Relaxed point defects in ZnSnB2O6 (R-3)

Each is one defect in a periodic cell, named by the atoms that it adds and removes. Nearby atoms may have rearranged, and its site needn't be the most stable one. Unless it was free, the lattice is the bulk crystal's, which may come from another functional.

B in place of one O atom (B17O47Sn8Zn8, charge +1), loosely relaxed in r2SCAN:
80
Lattice="-4.7269 -8.1872 0 -9.4538 0 0 -4.7269 -2.7291 -9.9584" pbc="T T T"
Zn -9.463 -10.884 -9.929
O -11.323 -8.15 -8.831
O -8.535 -6.666 -8.817
B -16.548 -9.638 -8.678
O -13.266 -9.526 -8.68
B -11.905 -9.444 -8.704
O -15.867 -8.443 -8.691
O -13.568 -6.675 -8.668
B -9.26 -5.553 -8.693
B -14.176 -5.442 -8.657
O -6.091 -5.346 -8.693
O -13.409 -4.293 -8.661
O -8.766 -4.276 -8.68
O -11.138 -2.654 -8.669
O -8.468 -9.605 -8.614
O -6.415 -2.394 -8.629
O -10.668 -5.749 -8.42
B -11.02 -7.083 -7.794
Sn -7.074 -4.041 -7.465
Sn -14.29 -8.225 -7.447
Sn -11.824 -4.106 -7.379
Sn -9.218 -8.224 -7.298
B -12.095 -6.89 -6.572
O -15.132 -6.747 -6.265
O -14.902 -9.788 -6.24
B -7.037 -6.769 -6.175
O -12.469 -5.636 -6.15
O -7.809 -5.629 -6.241
O -10.136 -3.981 -6.195
O -5.431 -3.931 -6.235
O -12.796 -2.769 -6.172
B -9.457 -2.769 -6.222
O -8.082 -2.758 -6.226
B -4.727 -2.751 -6.161
O -10.095 -9.735 -6.102
O -12.726 -8.032 -6.122
O -7.628 -8.018 -6.099
Zn -11.813 -9.541 -4.964
Zn -14.155 -5.445 -4.932
Zn -11.795 -1.407 -4.895
Zn -9.355 -5.331 -4.819
O -10.823 -8.123 -3.755
B -14.162 -8.176 -3.7
B -9.449 -8.159 -3.709
O -6.086 -8.18 -3.7
O -13.498 -6.978 -3.664
O -8.741 -6.973 -3.739
O -11.113 -5.289 -3.702
O -6.414 -5.282 -3.704
B -11.798 -4.094 -3.691
B -7.049 -4.06 -3.675
O -3.716 -4.063 -3.678
O -11.087 -2.912 -3.692
O -6.347 -2.885 -3.67
O -8.758 -1.186 -3.689
O -8.428 -4.01 -3.648
O -4.033 -1.159 -3.644
Sn -11.836 -6.82 -2.502
Sn -7.06 -6.841 -2.506
Sn -9.46 -2.674 -2.464
Sn -4.699 -2.702 -2.466
O -8.118 -5.517 -1.351
O -12.484 -8.326 -1.25
O -10.192 -6.651 -1.276
O -12.804 -5.477 -1.279
B -9.488 -5.479 -1.305
B -4.722 -5.442 -1.253
O -10.114 -4.25 -1.274
O -5.393 -4.233 -1.271
O -3.034 -2.516 -1.286
O -7.754 -8.315 -1.237
O -5.454 -6.611 -1.225
O -7.814 -2.509 -1.241
O -5.715 -1.398 -1.2
O -10.426 -1.34 -1.236
B -7.087 -1.332 -1.231
B -2.353 -1.329 -1.247
Zn -7.219 -4.114 -0.295
Zn -11.737 -4.095 -0.062
Zn -4.73 -0.001 -0.006

B in place of one O atom (B17O47Sn8Zn8, charge +5), loosely relaxed in r2SCAN:
80
Lattice="-4.7269 -8.1872 0 -9.4538 0 0 -4.7269 -2.7291 -9.9584" pbc="T T T"
O -8.694 -6.933 -9.021
O -8.438 -9.778 -8.785
B -16.52 -9.693 -8.791
B -11.895 -9.519 -8.75
O -15.902 -8.476 -8.798
O -6.401 -2.487 -8.765
O -13.259 -9.557 -8.724
O -11.199 -8.311 -8.734
B -14.151 -5.5 -8.666
O -6.071 -5.423 -8.676
O -11.048 -2.681 -8.675
O -13.484 -6.698 -8.624
B -9.231 -5.812 -8.628
O -13.418 -4.325 -8.647
O -8.729 -4.516 -8.378
Sn -9.456 -8.429 -7.733
Sn -14.351 -8.218 -7.553
O -10.24 -5.891 -7.587
Sn -6.829 -3.958 -7.501
Sn -11.923 -3.962 -7.385
B -9.274 -4.951 -6.972
O -8.082 -7.902 -6.373
O -10.166 -9.693 -6.286
O -12.575 -7.999 -6.307
B -7.321 -6.783 -6.346
O -5.962 -6.784 -6.342
O -8.054 -5.479 -6.302
O -10.011 -3.918 -6.305
O -7.977 -2.69 -6.299
O -14.844 -9.717 -6.235
B -12.412 -6.756 -6.163
O -5.339 -3.887 -6.151
O -12.77 -2.632 -6.156
B -9.326 -2.627 -6.248
O -12.448 -5.491 -6.098
B -4.7 -2.656 -6.14
Zn -7.064 -1.414 -4.87
Zn -4.872 -5.364 -4.757
Zn -2.373 -1.378 -4.829
Zn -9.43 -5.437 -4.295
O -13.494 -7.008 -3.862
B -14.199 -8.198 -3.797
O -6.12 -8.18 -3.768
O -10.844 -8.129 -3.829
O -8.702 -7.092 -3.752
B -9.474 -8.238 -3.75
O -11.229 -5.318 -3.711
O -6.536 -5.306 -3.716
B -11.854 -4.08 -3.676
B -7.092 -4.051 -3.657
O -3.766 -4.039 -3.67
O -8.464 -3.938 -3.684
O -11.097 -2.936 -3.698
O -6.357 -2.902 -3.653
O -4.098 -1.25 -3.689
O -8.78 -1.193 -3.727
Sn -11.894 -6.889 -2.532
Sn -7.082 -6.903 -2.491
Sn -9.47 -2.658 -2.442
Sn -4.734 -2.737 -2.4
O -10.228 -6.663 -1.359
O -8.129 -5.566 -1.35
O -12.845 -5.523 -1.369
O -12.482 -8.406 -1.298
O -7.8 -8.376 -1.253
O -5.447 -6.682 -1.316
B -9.5 -5.502 -1.328
B -4.759 -5.488 -1.322
O -10.104 -4.267 -1.297
O -5.459 -4.3 -1.286
O -7.82 -2.585 -1.191
O -3.089 -2.563 -1.19
O -10.472 -1.381 -1.248
B -7.088 -1.417 -1.195
B -2.396 -1.384 -1.225
O -5.713 -1.47 -1.091
Zn -14.19 -8.227 -0.155
Zn -9.476 -8.11 -0.154
Zn -11.753 -4.191 -0.213
Zn -7.215 -4.244 -0.209

B in place of one O atom (B17O47Sn8Zn8, charge -1), loosely relaxed in r2SCAN:
80
Lattice="-4.7269 -8.1872 0 -9.4538 0 0 -4.7269 -2.7291 -9.9584" pbc="T T T"
Zn -14.179 -10.909 -9.95
O -11.127 -8.427 -8.999
O -8.627 -6.599 -8.918
B -11.823 -9.56 -8.813
B -16.522 -9.565 -8.688
O -13.205 -9.555 -8.703
O -8.447 -9.554 -8.682
O -15.809 -8.391 -8.72
O -13.455 -6.659 -8.722
B -14.109 -5.439 -8.696
O -6.021 -5.393 -8.701
O -13.373 -4.27 -8.707
O -8.687 -4.216 -8.709
O -11.132 -2.59 -8.659
O -6.393 -2.567 -8.713
B -9.258 -5.455 -8.629
O -10.582 -5.556 -8.122
Sn -14.172 -8.182 -7.488
Sn -9.428 -8.185 -7.517
Sn -7.039 -4.055 -7.46
Sn -11.831 -4.034 -7.345
B -10.497 -6.519 -6.806
O -15.123 -6.815 -6.297
B -7.042 -6.818 -6.29
B -12 -6.743 -6.348
O -7.68 -5.6 -6.323
O -8.065 -2.715 -6.255
O -14.835 -9.653 -6.243
O -10.153 -9.694 -6.182
O -7.699 -8.017 -6.244
O -12.721 -5.542 -6.247
O -5.43 -3.876 -6.227
O -10.191 -3.793 -6.162
O -12.826 -2.684 -6.187
B -9.442 -2.667 -6.224
B -4.753 -2.687 -6.182
O -12.649 -7.954 -6.129
Zn -9.585 -5.652 -5.163
Zn -11.827 -9.51 -5.008
Zn -7.084 -9.512 -4.992
Zn -4.789 -5.448 -4.951
B -14.181 -8.192 -3.719
O -10.842 -8.169 -3.696
B -9.464 -8.187 -3.696
O -6.103 -8.177 -3.732
O -13.498 -7.004 -3.693
O -8.76 -7.012 -3.7
O -6.444 -5.291 -3.736
B -11.845 -4.079 -3.679
O -8.494 -4.084 -3.723
B -7.127 -4.086 -3.723
O -3.771 -4.061 -3.695
O -11.145 -2.89 -3.695
O -6.419 -2.901 -3.686
O -8.777 -1.204 -3.702
O -4.072 -1.201 -3.676
O -11.173 -5.269 -3.636
Sn -11.845 -6.827 -2.496
Sn -7.093 -6.837 -2.529
Sn -9.468 -2.744 -2.516
Sn -4.747 -2.732 -2.48
O -12.489 -8.371 -1.262
O -7.753 -8.338 -1.268
O -10.19 -6.665 -1.269
O -5.42 -6.668 -1.344
O -12.82 -5.491 -1.273
B -9.484 -5.488 -1.304
O -8.116 -5.506 -1.343
B -4.738 -5.473 -1.29
O -10.128 -4.268 -1.27
O -5.429 -4.277 -1.298
O -3.062 -2.532 -1.315
O -10.434 -1.387 -1.288
B -2.36 -1.358 -1.291
O -7.814 -2.575 -1.243
B -7.107 -1.391 -1.225
O -5.729 -1.444 -1.165
Zn -7.15 -4.196 -0.095
Zn -4.732 -8.187 -0.016
Zn -11.749 -4.078 -0.048

B in place of one O atom (B17O47Sn8Zn8, charge +2, atomic moments summing to 0.8 μB), loosely relaxed in r2SCAN:
80
Lattice="-4.7269 -8.1872 0 -9.4538 0 0 -4.7269 -2.7291 -9.9584" pbc="T T T"
O -11.281 -8.153 -8.804
B -16.533 -9.635 -8.704
O -13.253 -9.509 -8.675
B -11.901 -9.471 -8.692
O -15.87 -8.432 -8.692
O -8.584 -6.715 -8.727
B -9.292 -5.566 -8.67
O -6.084 -5.38 -8.675
O -8.771 -4.314 -8.68
O -11.125 -2.648 -8.682
O -8.461 -9.619 -8.649
O -13.522 -6.674 -8.623
B -14.163 -5.452 -8.638
O -13.415 -4.291 -8.642
O -6.409 -2.406 -8.635
O -10.717 -5.756 -8.475
B -11.072 -7.063 -7.886
Sn -7.077 -4.057 -7.467
Sn -14.295 -8.217 -7.442
Sn -11.828 -4.073 -7.379
Sn -9.201 -8.267 -7.338
B -12.06 -6.9 -6.509
O -14.9 -9.776 -6.241
O -10.119 -9.708 -6.162
O -15.136 -6.76 -6.232
B -7.046 -6.76 -6.163
O -12.413 -5.642 -6.15
O -7.806 -5.616 -6.226
O -10.139 -3.973 -6.215
O -5.429 -3.913 -6.227
B -9.454 -2.761 -6.232
O -8.081 -2.755 -6.237
O -12.806 -2.732 -6.181
B -4.733 -2.733 -6.177
O -12.674 -8.053 -6.148
O -7.665 -8.001 -6.102
Zn -4.712 -5.433 -4.901
Zn -11.787 -1.395 -4.878
Zn -7.1 -1.375 -4.926
Zn -9.358 -5.317 -4.804
O -10.825 -8.118 -3.773
B -14.164 -8.173 -3.698
B -9.451 -8.154 -3.716
O -6.087 -8.174 -3.695
O -13.49 -6.979 -3.682
O -8.742 -6.969 -3.735
O -11.11 -5.283 -3.7
O -6.416 -5.279 -3.689
B -11.798 -4.091 -3.689
B -7.05 -4.058 -3.671
O -3.717 -4.062 -3.684
O -11.093 -2.906 -3.689
O -6.342 -2.885 -3.678
O -8.765 -1.186 -3.686
O -4.039 -1.158 -3.661
O -8.428 -4.004 -3.641
Sn -11.826 -6.815 -2.506
Sn -7.07 -6.849 -2.501
Sn -9.476 -2.674 -2.462
Sn -4.688 -2.695 -2.468
O -12.484 -8.318 -1.256
O -10.194 -6.651 -1.271
O -12.799 -5.475 -1.273
B -9.49 -5.48 -1.291
O -8.116 -5.53 -1.328
B -4.716 -5.444 -1.257
O -10.106 -4.247 -1.254
O -5.376 -4.226 -1.261
O -3.044 -2.529 -1.255
O -7.76 -8.327 -1.232
O -5.455 -6.606 -1.224
O -7.824 -2.493 -1.245
O -5.717 -1.397 -1.214
O -10.434 -1.348 -1.226
B -7.087 -1.324 -1.242
B -2.359 -1.34 -1.232
Zn -7.193 -4.108 -0.383
Zn -9.459 -8.193 -0.03
Zn -4.736 -8.172 -0.009
Zn -11.752 -4.097 -0.049

B in place of one O atom (B17O47Sn8Zn8, charge +4, atomic moments summing to 0.8 μB), loosely relaxed in r2SCAN:
80
Lattice="-4.7269 -8.1872 0 -9.4538 0 0 -4.7269 -2.7291 -9.9584" pbc="T T T"
O -8.759 -6.948 -9.086
O -8.447 -9.705 -8.798
B -16.528 -9.615 -8.83
O -13.243 -9.549 -8.752
B -11.877 -9.509 -8.754
O -15.904 -8.395 -8.787
O -11.059 -2.584 -8.813
O -6.417 -2.495 -8.788
O -11.178 -8.313 -8.712
B -14.237 -5.506 -8.713
O -6.167 -5.502 -8.682
O -13.627 -4.27 -8.72
O -13.507 -6.672 -8.64
B -9.22 -5.9 -8.471
O -8.808 -4.587 -8.248
Sn -9.43 -8.387 -7.658
Sn -14.315 -8.263 -7.556
Sn -11.944 -4.032 -7.576
Sn -6.822 -3.978 -7.521
O -9.992 -6.195 -7.269
B -9.165 -5.078 -6.789
O -7.929 -7.952 -6.354
O -14.83 -9.836 -6.272
O -10.129 -9.692 -6.275
O -12.564 -8.05 -6.302
O -15.267 -6.845 -6.303
B -7.174 -6.825 -6.307
O -7.84 -5.519 -6.268
O -12.75 -2.671 -6.251
O -7.935 -2.701 -6.323
O -5.346 -3.882 -6.175
B -9.288 -2.733 -6.197
B -4.668 -2.675 -6.185
B -12.447 -6.8 -6.095
O -9.867 -4.063 -6.081
O -12.516 -5.545 -6.03
Zn -7.06 -1.405 -4.896
Zn -2.374 -1.388 -4.927
Zn -4.844 -5.352 -4.806
Zn -9.491 -5.369 -4.279
B -14.223 -8.199 -3.802
B -9.481 -8.2 -3.777
O -6.144 -8.184 -3.778
O -10.855 -8.096 -3.848
O -13.518 -7.012 -3.846
O -8.726 -7.038 -3.785
O -8.803 -1.196 -3.753
O -11.27 -5.284 -3.672
O -6.51 -5.287 -3.722
B -11.881 -4.045 -3.678
B -7.081 -4.039 -3.654
O -3.791 -3.994 -3.691
O -11.111 -2.91 -3.702
O -6.362 -2.88 -3.677
O -4.097 -1.206 -3.709
O -8.45 -3.937 -3.626
Sn -11.922 -6.869 -2.544
Sn -7.098 -6.876 -2.522
Sn -4.745 -2.701 -2.429
Sn -9.483 -2.635 -2.446
O -10.243 -6.627 -1.381
O -12.874 -5.496 -1.383
O -12.522 -8.391 -1.332
O -7.826 -8.343 -1.272
O -5.475 -6.653 -1.318
B -9.513 -5.469 -1.335
O -8.142 -5.546 -1.347
B -4.789 -5.455 -1.331
O -5.492 -4.269 -1.313
O -10.12 -4.236 -1.293
O -10.5 -1.348 -1.268
O -7.829 -2.564 -1.19
O -3.112 -2.53 -1.21
B -7.109 -1.392 -1.223
O -5.735 -1.418 -1.158
B -2.421 -1.352 -1.248
Zn -9.506 -8.074 -0.17
Zn -11.789 -4.154 -0.211
Zn -7.227 -4.229 -0.174
Zn -14.207 -8.191 -0.142

B in place of one Zn atom (B17O48Sn8Zn7, charge +1), loosely relaxed in r2SCAN:
80
Lattice="-4.7269 -8.1872 0 -9.4538 0 0 -4.7269 -2.7291 -9.9584" pbc="T T T"
Zn -16.479 -6.764 -9.937
Zn -11.851 -6.85 -9.919
Zn -9.394 -2.779 -9.929
O -17.877 -9.682 -9.064
B -16.457 -9.653 -8.785
B -11.829 -9.604 -8.664
O -13.216 -9.548 -8.702
O -15.878 -8.439 -8.685
O -11.123 -8.402 -8.691
O -13.525 -6.715 -8.699
O -8.78 -6.74 -8.709
B -14.164 -5.477 -8.672
O -10.824 -5.505 -8.696
B -9.448 -5.519 -8.696
O -6.097 -5.479 -8.675
O -8.741 -4.345 -8.691
O -11.088 -2.647 -8.695
O -13.456 -4.329 -8.614
O -6.439 -2.585 -8.609
Sn -14.184 -8.216 -7.467
Sn -11.833 -4.167 -7.461
Sn -7.071 -4.108 -7.477
Sn -9.534 -8.176 -7.444
O -10.125 -9.723 -6.259
O -7.821 -8.047 -6.31
B -7.111 -6.853 -6.281
O -7.775 -5.649 -6.262
O -10.179 -3.938 -6.259
O -12.806 -2.729 -6.334
B -4.726 -2.748 -6.276
O -14.864 -9.735 -6.243
O -12.54 -8.04 -6.219
O -15.192 -6.884 -6.247
B -11.848 -6.85 -6.213
O -10.469 -6.846 -6.225
O -12.522 -5.656 -6.204
O -5.443 -3.917 -6.198
B -9.471 -2.755 -6.248
O -8.098 -2.792 -6.222
Zn -9.44 -5.427 -5.023
Zn -4.755 -5.449 -4.989
Zn -11.83 -1.378 -5.016
Zn -7.134 -1.422 -5.004
O -8.794 -7.011 -3.762
O -11.133 -5.224 -3.791
B -11.843 -4.034 -3.758
O -11.134 -2.863 -3.751
B -14.17 -8.173 -3.671
O -10.868 -8.188 -3.718
B -9.487 -8.201 -3.739
O -6.097 -8.144 -3.705
O -8.48 -4.09 -3.674
B -7.108 -4.11 -3.66
O -3.762 -4.04 -3.721
O -6.414 -2.922 -3.663
O -8.761 -1.176 -3.667
O -4.08 -1.203 -3.708
O -13.486 -6.972 -3.631
O -6.423 -5.319 -3.65
Sn -11.732 -6.723 -2.603
Sn -7.167 -6.865 -2.536
Sn -9.495 -2.726 -2.491
Sn -4.763 -2.709 -2.471
O -7.767 -8.332 -1.271
O -10.15 -6.662 -1.305
B -9.434 -5.477 -1.276
O -8.046 -5.508 -1.269
O -12.691 -5.379 -1.328
O -10.102 -4.28 -1.274
O -5.398 -4.321 -1.279
O -10.476 -1.4 -1.349
B -2.363 -1.365 -1.284
O -5.829 -1.298 -1.259
B -4.601 -5.41 -1.219
O -7.867 -2.499 -1.215
O -3.133 -2.524 -1.245
O -12.637 -8.233 -1.099
B -7.187 -1.337 -1.15
O -5.115 -6.732 -1.006
B -13.545 -7.454 -0.344

B in place of one Sn atom (B17O48Sn7Zn8, charge -1), loosely relaxed in r2SCAN:
80
Lattice="-4.7269 -8.1872 0 -9.4538 0 0 -4.7269 -2.7291 -9.9584" pbc="T T T"
O -10.81 -5.382 -8.757
O -11.112 -2.549 -8.757
B -11.795 -9.554 -8.663
B -16.524 -9.533 -8.734
O -13.175 -9.522 -8.687
O -8.446 -9.526 -8.699
O -15.832 -8.343 -8.723
O -13.47 -6.643 -8.74
B -14.15 -5.439 -8.706
B -9.434 -5.434 -8.712
O -13.457 -4.248 -8.717
O -8.746 -4.235 -8.654
O -6.404 -2.573 -8.669
O -11.097 -8.379 -8.628
O -8.751 -6.622 -8.615
O -6.063 -5.449 -8.64
Sn -9.424 -8.179 -7.467
Sn -14.172 -8.14 -7.521
Sn -11.795 -4.068 -7.514
Sn -7.062 -4.111 -7.467
O -14.82 -9.698 -6.304
O -12.521 -7.965 -6.286
B -11.792 -6.789 -6.298
O -10.418 -6.821 -6.267
O -12.467 -5.601 -6.339
O -10.142 -3.89 -6.26
O -12.787 -2.703 -6.309
B -9.428 -2.716 -6.274
O -10.102 -9.684 -6.194
O -7.765 -8.018 -6.223
O -15.144 -6.833 -6.241
B -7.067 -6.825 -6.217
O -7.741 -5.621 -6.195
O -5.427 -3.883 -6.241
O -8.05 -2.744 -6.246
B -4.712 -2.712 -6.23
Zn -11.881 -9.474 -5.075
Zn -11.759 -1.424 -5.019
Zn -9.437 -5.448 -4.95
Zn -4.703 -5.418 -4.947
O -3.724 -4.113 -3.922
O -6.135 -8.2 -3.757
O -10.921 -8.079 -3.791
B -11.873 -4.1 -3.79
O -11.13 -2.901 -3.764
B -14.204 -8.215 -3.741
B -9.554 -8.193 -3.677
O -8.732 -7.108 -3.73
O -13.514 -7.032 -3.733
O -11.089 -5.281 -3.706
O -8.376 -3.999 -3.683
O -8.796 -1.228 -3.745
O -6.399 -5.281 -3.649
B -7.004 -4.06 -3.581
O -6.247 -2.865 -3.583
O -4.376 -1.321 -3.512
B -5.381 -2.059 -2.851
Sn -7.074 -6.859 -2.469
Sn -11.879 -6.764 -2.507
Sn -9.534 -2.749 -2.494
O -5.785 -1.515 -1.637
B -7.162 -1.422 -1.381
O -12.461 -8.374 -1.298
O -7.78 -8.358 -1.262
O -10.185 -6.689 -1.297
O -5.423 -6.7 -1.288
O -12.84 -5.494 -1.267
B -9.477 -5.5 -1.298
O -8.108 -5.524 -1.302
O -10.145 -4.3 -1.295
O -7.881 -2.568 -1.274
O -10.438 -1.351 -1.317
B -4.791 -5.433 -1.231
B -2.393 -1.418 -1.222
O -5.459 -4.308 -1.1
O -3.056 -2.539 -1.087
Zn -2.447 -4.062 -0.096
Zn -14.189 -8.195 -0.041
Zn -9.373 -8.171 -0.018
Zn -7.049 -4.112 -0.041

Sn in place of one O atom (B16O47Sn9Zn8, charge +2), loosely relaxed in r2SCAN:
80
Lattice="-4.7269 -8.1872 0 -9.4538 0 0 -4.7269 -2.7291 -9.9584" pbc="T T T"
O -17.841 -9.679 -9.131
O -11.295 -8.389 -9.145
O -8.741 -6.494 -9.132
B -16.501 -9.604 -8.837
B -11.928 -9.562 -8.81
B -9.446 -5.362 -8.783
O -13.288 -9.557 -8.681
O -13.545 -6.656 -8.654
O -6.116 -5.399 -8.671
O -13.47 -4.278 -8.668
O -8.762 -4.186 -8.66
O -11.08 -2.58 -8.698
O -15.97 -8.351 -8.647
B -14.198 -5.445 -8.648
O -6.402 -2.477 -8.601
O -10.799 -5.496 -8.539
Sn -9.457 -8.201 -8.387
Sn -14.276 -8.195 -7.511
Sn -7.097 -4.056 -7.459
Sn -11.83 -4.036 -7.486
O -12.508 -8.014 -6.336
O -15.156 -6.791 -6.256
O -7.83 -5.628 -6.269
B -9.483 -2.701 -6.251
O -12.847 -2.637 -6.319
O -14.873 -9.685 -6.242
O -12.479 -5.555 -6.181
O -10.212 -3.877 -6.217
O -5.454 -3.865 -6.219
O -8.113 -2.757 -6.222
B -12.077 -6.793 -6.133
B -7.071 -6.779 -6.113
B -4.758 -2.67 -6.13
Sn -9.808 -7.649 -5.891
O -10.183 -9.704 -5.822
O -7.754 -7.935 -5.837
Zn -4.797 -5.395 -4.933
Zn -11.766 -1.39 -4.894
Zn -9.46 -5.18 -4.849
Zn -7.19 -1.577 -4.832
O -13.416 -7.012 -3.821
O -6.467 -5.34 -3.756
O -3.738 -4.04 -3.767
B -14.159 -8.171 -3.728
O -6.068 -8.165 -3.659
O -11.137 -5.283 -3.701
B -11.822 -4.085 -3.72
B -7.075 -4.117 -3.655
O -8.451 -4.028 -3.666
O -11.091 -2.915 -3.715
O -8.784 -1.207 -3.712
O -10.801 -8.225 -3.591
O -6.369 -2.955 -3.606
O -8.795 -7.005 -3.526
O -3.986 -1.191 -3.507
B -9.425 -8.224 -3.423
Sn -11.833 -6.809 -2.493
Sn -7.059 -6.832 -2.456
Sn -9.465 -2.706 -2.468
Sn -4.703 -2.768 -2.444
O -5.346 -6.688 -1.384
B -4.719 -5.47 -1.413
O -12.803 -5.401 -1.396
O -5.459 -4.317 -1.371
O -12.465 -8.379 -1.345
B -9.478 -5.47 -1.285
O -8.117 -5.478 -1.338
O -10.122 -4.244 -1.274
O -3.033 -2.517 -1.305
O -10.438 -1.384 -1.257
B -7.065 -1.376 -1.27
B -2.364 -1.335 -1.252
O -7.724 -8.308 -1.171
O -10.22 -6.626 -1.209
O -7.813 -2.538 -1.247
O -5.695 -1.442 -1.192
Zn -11.717 -4.004 -0.097
Zn -7.233 -4.038 -0.094
Zn -9.451 -0.137 -0.105
Zn -9.456 -8.189 -0.032

Sn in place of one O atom (B16O47Sn9Zn8, charge +4), loosely relaxed in r2SCAN:
80
Lattice="-4.7269 -8.1872 0 -9.4538 0 0 -4.7269 -2.7291 -9.9584" pbc="T T T"
O -8.509 -9.579 -8.796
B -16.604 -9.538 -8.833
O -15.938 -8.332 -8.81
O -13.237 -9.546 -8.723
B -11.852 -9.529 -8.698
O -11.149 -8.338 -8.715
O -8.809 -6.655 -8.666
O -6.114 -5.393 -8.743
B -14.226 -5.325 -8.662
O -8.797 -4.266 -8.659
O -13.479 -4.207 -8.713
O -11.099 -2.483 -8.739
O -6.442 -2.533 -8.671
O -10.875 -5.461 -8.57
B -9.49 -5.456 -8.636
O -13.52 -6.558 -8.374
Sn -9.43 -8.27 -7.569
Sn -14.449 -8.505 -7.5
Sn -7.103 -4.072 -7.501
Sn -11.806 -3.923 -7.531
B -12.935 -6.593 -7.121
O -12.699 -7.811 -6.544
O -12.582 -5.51 -6.367
O -7.824 -8.045 -6.293
O -15.172 -6.953 -6.326
B -7.088 -6.878 -6.305
O -7.706 -5.643 -6.28
O -12.838 -2.687 -6.273
O -10.198 -9.692 -6.232
O -10.186 -4.047 -6.187
O -5.464 -3.902 -6.24
B -9.492 -2.861 -6.155
O -8.121 -2.815 -6.188
B -4.761 -2.714 -6.247
O -10.216 -1.686 -6.154
Sn -11.028 -6.784 -5.5
Zn -4.818 -5.389 -4.884
Zn -8.968 -5.276 -4.851
Zn -7.084 -1.646 -4.884
Zn -2.364 -1.379 -4.89
B -14.091 -8.196 -3.762
O -10.781 -8.113 -3.821
O -13.323 -7.025 -3.838
O -11.133 -5.397 -3.833
B -9.357 -8.186 -3.699
O -6.011 -8.153 -3.72
O -8.671 -7 -3.719
O -6.394 -5.314 -3.677
B -11.772 -4.117 -3.746
O -3.682 -4.09 -3.722
O -11.032 -2.976 -3.679
O -8.705 -1.223 -3.729
O -4.003 -1.197 -3.668
B -6.983 -4.082 -3.585
O -8.356 -4.004 -3.585
O -6.261 -2.929 -3.636
Sn -7.011 -6.855 -2.454
Sn -11.821 -6.847 -2.367
Sn -9.419 -2.7 -2.414
Sn -4.619 -2.732 -2.44
O -12.467 -8.389 -1.262
O -7.722 -8.353 -1.263
O -10.098 -6.657 -1.311
O -5.343 -6.645 -1.3
B -9.393 -5.466 -1.267
O -8.016 -5.498 -1.252
B -4.67 -5.452 -1.276
O -12.748 -5.44 -1.273
O -5.338 -4.255 -1.275
O -10.396 -1.352 -1.262
O -5.668 -1.385 -1.28
O -10.064 -4.263 -1.232
O -7.749 -2.572 -1.198
O -3.001 -2.543 -1.238
B -7.041 -1.394 -1.242
B -2.314 -1.356 -1.249
Zn -6.968 -4.117 -0.099
Zn -4.665 -0.039 -0.071
Zn -4.771 -8.186 -0.036
Zn -2.352 -4.038 -0.033

Sn in place of one O atom (B16O47Sn9Zn8, charge -2), loosely relaxed in r2SCAN:
80
Lattice="-4.7269 -8.1872 0 -9.4538 0 0 -4.7269 -2.7291 -9.9584" pbc="T T T"
Zn -14.163 -2.814 -9.919
Zn -9.481 -2.782 -9.93
O -10.669 -5.517 -9.224
O -8.607 -6.687 -8.994
B -9.35 -5.529 -9.004
O -11.15 -8.489 -8.934
B -16.526 -9.654 -8.775
B -11.858 -9.629 -8.795
O -8.452 -9.644 -8.79
O -15.872 -8.446 -8.775
O -11.134 -2.646 -8.752
O -13.233 -9.6 -8.732
O -13.501 -6.718 -8.713
B -14.146 -5.491 -8.676
O -6.063 -5.455 -8.698
O -13.432 -4.325 -8.699
O -8.745 -4.303 -8.692
O -6.438 -2.634 -8.725
Sn -9.403 -8.248 -7.712
Sn -14.263 -8.252 -7.552
Sn -7.109 -4.121 -7.477
Sn -11.732 -4.238 -7.402
O -14.914 -9.712 -6.335
O -10.122 -9.703 -6.28
O -15.204 -6.943 -6.324
B -7.098 -6.893 -6.294
Sn -10.384 -6.378 -6.292
O -7.659 -5.636 -6.291
O -12.825 -2.769 -6.284
O -8.046 -2.696 -6.283
B -4.742 -2.723 -6.268
O -7.793 -8.071 -6.237
O -13.102 -5.688 -6.164
O -5.508 -3.862 -6.242
O -12.843 -8.128 -6.111
B -12.411 -6.833 -6.114
B -9.422 -2.646 -6.064
O -10.104 -3.659 -5.584
Zn -11.759 -9.546 -5.066
Zn -11.816 -1.403 -5.067
Zn -4.967 -5.378 -4.899
Zn -9.283 -5.243 -4.59
O -10.785 -8.123 -3.767
B -14.158 -8.181 -3.712
B -9.404 -8.173 -3.684
O -6.08 -8.162 -3.698
O -13.467 -7.001 -3.658
O -6.467 -5.281 -3.685
O -3.754 -4.025 -3.714
O -6.326 -2.873 -3.726
O -8.771 -1.205 -3.711
O -4.023 -1.19 -3.724
B -11.841 -4.021 -3.596
B -7.034 -4.026 -3.613
O -8.691 -7.016 -3.533
O -11.147 -5.188 -3.505
O -8.385 -3.987 -3.482
O -11.202 -2.805 -3.494
Sn -11.794 -6.827 -2.498
Sn -4.687 -2.694 -2.494
Sn -7.027 -6.855 -2.425
Sn -9.473 -2.643 -2.428
O -5.388 -4.311 -1.444
O -5.699 -1.296 -1.405
O -12.484 -8.339 -1.283
O -5.364 -6.675 -1.286
O -10.15 -6.626 -1.253
O -12.769 -5.489 -1.294
O -8.055 -5.494 -1.258
B -4.681 -5.473 -1.333
O -7.774 -2.514 -1.289
B -7.069 -1.342 -1.301
O -7.765 -8.338 -1.206
B -9.425 -5.462 -1.249
O -10.058 -4.233 -1.22
O -3.081 -2.515 -1.226
O -10.453 -1.352 -1.202
B -2.378 -1.346 -1.21
Zn -11.698 -4.11 -0.058
Zn -7.084 -4.143 -0.033
